Relaxed surfaces of SrPbS2 (R-3m)

Miller indices refer to the conventional cell with roughly a = 4.2 Å, c = 20.7 Å. A slab's termination, or an adsorbate's site, needn't be the most stable one. Unless it was free, the lattice is the bulk crystal's, which may come from another functional.

A (10-14) slab (5 Pb, 10 S and 5 Sr atoms), relaxed in r2SCAN+rVV10:
20
Lattice="4.2315 0 0 0 8.4817 0 0 0 27.401" pbc="T T F"
S 0 8.478 7.744
Pb 2.116 2.085 7.83
S 0 4.305 7.797
Sr 2.116 6.374 7.754
S 2.116 2.085 10.61
Pb 0 4.292 10.615
S 2.116 6.36 10.685
Sr 0 8.465 10.683
S 0 0.016 13.637
Sr 2.116 2.111 13.701
Pb 2.116 6.352 13.701
S 0 4.206 13.764
Sr 0 4.238 16.719
S 2.116 6.344 16.716
S 2.116 2.137 16.791
Pb 0 8.412 16.786
Pb 2.116 2.137 19.571
Sr 2.116 6.33 19.647
S 0 8.399 19.604
S 0 4.226 19.657

A (0001) slab (4 Pb, 8 S and 4 Sr atoms), relaxed in r2SCAN+rVV10:
16
Lattice="4.2315 0 0 0 7.3291 0 0 0 29.2659" pbc="T T F"
Pb 0 0.244 8.078
S 2.116 6.297 9.376
S 0 2.325 9.574
Sr 0 4.862 11.049
Sr 2.116 1.247 11.281
S 2.116 3.769 12.835
S 0 7.223 12.913
Pb 2.116 6.062 14.572
Pb 0 2.489 14.693
S 2.116 1.328 16.353
S 0 4.782 16.431
Sr 0 7.304 17.985
Sr 2.116 3.689 18.217
S 2.116 6.226 19.692
S 0 2.254 19.89
Pb 2.116 0.978 21.187

A (10-17) slab (14 Pb, 28 S and 14 Sr atoms), relaxed in r2SCAN+rVV10:
56
Lattice="8.4629 0 0 -2.1157 11.0081 0 0 0 31.5556" pbc="T T F"
Pb -0.01 6.123 7.916
S 1.97 4.42 8.339
S 6.5 4.396 8.347
Sr 4.231 2.58 8.852
Sr 0.017 2.377 8.963
S 2.211 0.512 9.527
S 6.286 0.471 9.511
Pb 6.206 9.397 10.141
Pb 2.165 9.525 10.109
S -0.024 7.281 10.507
S 4.261 7.441 10.681
Sr 6.315 5.333 11.129
Sr 2.157 5.359 11.11
S 4.233 3.29 11.695
S 0.005 3.287 11.76
Pb 2.133 1.28 12.219
Pb 6.339 1.31 12.276
S 2.11 10.145 12.824
S 6.349 10.145 12.804
Sr -0.002 8.108 13.412
Sr 4.231 8.133 13.492
S 2.107 6.099 14.024
S 6.355 6.107 14.055
Pb 0.021 4.064 14.644
Pb 4.211 4.066 14.675
S 6.34 2.004 15.243
S 2.123 2.041 15.325
Sr 0.012 0.004 15.771
Sr 2.104 11.004 15.785
S -0.008 8.967 16.231
S 4.239 9.004 16.313
Pb 2.095 6.945 16.911
Pb 6.368 6.942 16.881
S 0.008 4.909 17.532
S 4.223 4.901 17.501
Sr 2.117 2.9 18.144
Sr 6.347 2.875 18.064
S 0.006 0.863 18.732
S 4.229 0.863 18.751
Pb -0.018 9.728 19.337
Pb 4.24 9.698 19.28
S 2.111 7.721 19.796
S 6.346 7.718 19.86
Sr -0.042 5.649 20.446
Sr 4.264 5.676 20.427
S 6.318 3.567 20.874
S 2.14 3.727 21.048
Pb -0.049 1.483 21.447
Pb 4.372 1.611 21.414
S -0.095 10.496 22.029
S 4.292 10.537 22.044
Sr 2.099 8.631 22.592
Sr 6.348 8.429 22.703
S 0.146 6.589 23.217
S 4.079 6.612 23.209
Pb 2.126 4.885 23.64

A (10-11) slab (8 Pb, 16 S and 8 Sr atoms), relaxed in r2SCAN+rVV10:
32
Lattice="7.3508 0 0 2.4358 8.1048 0 0 0 29.8359" pbc="T T F"
Pb 5.277 5.083 7.962
S 6.199 2.704 8.667
S 7.386 6.485 8.709
Sr 7.265 0.076 9.455
Sr 1.24 4.008 9.639
S 3.698 5.58 10.223
S 2.396 1.431 10.425
Pb 4.889 2.853 11.267
Pb 6.136 7.083 11.26
S 6.151 0.366 12.119
S 7.374 4.403 12.256
Sr 1.237 1.822 13.131
Sr 2.471 5.899 13.091
S 3.653 3.336 14.013
S 4.852 7.363 14.076
Pb 6.14 4.784 14.862
Pb 4.864 0.746 14.974
S 7.352 2.194 15.823
S 8.588 6.271 15.76
Sr 2.417 3.708 16.705
Sr 3.619 7.735 16.745
S 3.631 1.126 17.58
S 4.853 5.164 17.717
Pb 6.115 2.676 18.568
Pb 7.304 6.551 18.576
S 1.258 4.098 19.41
S 9.743 8.054 19.613
Sr 2.414 1.522 20.197
Sr 3.74 5.454 20.381
S 6.055 7.149 21.127
S 4.806 2.826 21.169
Pb 5.728 0.446 21.874
